Relaxed crystal structures

SmMnCoSi2 (I-4m2), relaxed in r2SCAN:
{"group": "I-4m2", "cell": {"a": 3.964, "c": 10.188}, "sites": [["Sm", "2a", 0, 0, 0], ["Mn", "2c", 0, 0.5, 0.25], ["Co", "2d", 0, 0.5, 0.75], ["Si", "4e", 0, 0, 0.3774]]}

SmMnCoSi2 (I-4m2), relaxed in PBEsol:
{"group": "I-4m2", "cell": {"a": 3.921, "c": 9.857}, "sites": [["Sm", "2a", 0, 0, 0], ["Mn", "2c", 0, 0.5, 0.25], ["Co", "2d", 0, 0.5, 0.75], ["Si", "4e", 0, 0, 0.3715]]}

LuMnCoSi2 (I-4m2), relaxed in r2SCAN:
{"group": "I-4m2", "cell": {"a": 3.82, "c": 10.139}, "sites": [["Lu", "2a", 0, 0, 0], ["Mn", "2c", 0, 0.5, 0.25], ["Co", "2d", 0, 0.5, 0.75], ["Si", "4e", 0, 0, 0.3838]]}

Sm2MnRu2RhSi4 (C222), relaxed in r2SCAN:
{"group": "C222", "cell": {"a": 5.779, "b": 10.042, "c": 5.779}, "sites": [["Sm", "4k", 0.25, 0.25, 0.7526], ["Mn", "2a", 0, 0, 0], ["Ru", "2b", 0, 0.5, 0], ["Rh", "2c", 0.5, 0, 0.5], ["Ru", "2d", 0, 0, 0.5], ["Si", "8l", 0.2521, 0.1238, 0.2543]]}

Ca2MnCo3Si4 (C222), relaxed in r2SCAN:
{"group": "C222", "cell": {"a": 5.507, "b": 10.043, "c": 5.513}, "sites": [["Ca", "4k", 0.25, 0.25, 0.7553], ["Mn", "2a", 0, 0, 0], ["Co", "2b", 0, 0.5, 0], ["Co", "2c", 0.5, 0, 0.5], ["Co", "2d", 0, 0, 0.5], ["Si", "8l", 0.2584, 0.1215, 0.2615]]}

Sm2VRh3Si4 (C222), relaxed in r2SCAN:
{"group": "C222", "cell": {"a": 5.799, "b": 10.069, "c": 5.807}, "sites": [["Sm", "4k", 0.25, 0.25, 0.7519], ["V", "2a", 0, 0, 0], ["Rh", "2b", 0, 0.5, 0], ["Rh", "2c", 0.5, 0, 0.5], ["Rh", "2d", 0, 0, 0.5], ["Si", "8l", 0.2525, 0.1268, 0.2541]]}

SmMnCoSiC (C2/m), relaxed in PBEsol:
{"group": "C2/m", "cell": {"a": 10.384, "b": 3.752, "c": 6.85, "beta": 91.71}, "sites": [["Sm", "4i", 0.5497, 0, 0.2522], ["Mn", "4i", 0.8288, 0, 0.0576], ["Co", "4i", 0.8354, 0, 0.4405], ["Si", "4i", 0.2703, 0, 0.2634], ["C", "2a", 0, 0, 0], ["C", "2c", 0, 0, 0.5]]}

SmMnCoSiC (C2/m), relaxed in r2SCAN:
{"group": "C2/m", "cell": {"a": 10.7, "b": 3.846, "c": 6.891, "beta": 92.88}, "sites": [["Sm", "4i", 0.5507, 0, 0.256], ["Mn", "4i", 0.832, 0, 0.0618], ["Co", "4i", 0.8368, 0, 0.4364], ["Si", "4i", 0.2708, 0, 0.2754], ["C", "2a", 0, 0, 0], ["C", "2c", 0, 0, 0.5]]}

NdMnCoSiC (C2/m), relaxed in r2SCAN:
{"group": "C2/m", "cell": {"a": 10.783, "b": 3.907, "c": 6.929, "beta": 93.09}, "sites": [["Nd", "4i", 0.5519, 0, 0.2564], ["Mn", "4i", 0.8322, 0, 0.0621], ["Co", "4i", 0.8375, 0, 0.4352], ["Si", "4i", 0.2719, 0, 0.2777], ["C", "2a", 0, 0, 0], ["C", "2c", 0, 0, 0.5]]}

SmMnCoSiC (Amm2), relaxed in r2SCAN:
{"group": "Amm2", "cell": {"a": 6.955, "b": 3.772, "c": 10.634}, "sites": [["Sm", "2a", 0, 0, 0.544], ["Sm", "2b", 0.5, 0, 0.4494], ["Mn", "4c", 0.1906, 0, 0.8311], ["Co", "4c", 0.3089, 0, 0.1644], ["Si", "2a", 0, 0, 0.2614], ["Si", "2b", 0.5, 0, 0.7227], ["C", "4c", 0.2507, 0, -0.0014]]}

SmMnCoSiC (Cmc21), relaxed in r2SCAN:
{"group": "Cmc2_1", "cell": {"a": 3.819, "b": 10.689, "c": 6.926}, "sites": [["Sm", "4a", 0, 0.5465, 0.25], ["Mn", "4a", 0, 0.8393, 0.0659], ["Co", "4a", 0, 0.8288, 0.4409], ["Si", "4a", 0, 0.2676, 0.2576], ["C", "4a", 0, 1.0064, -0.0023]]}
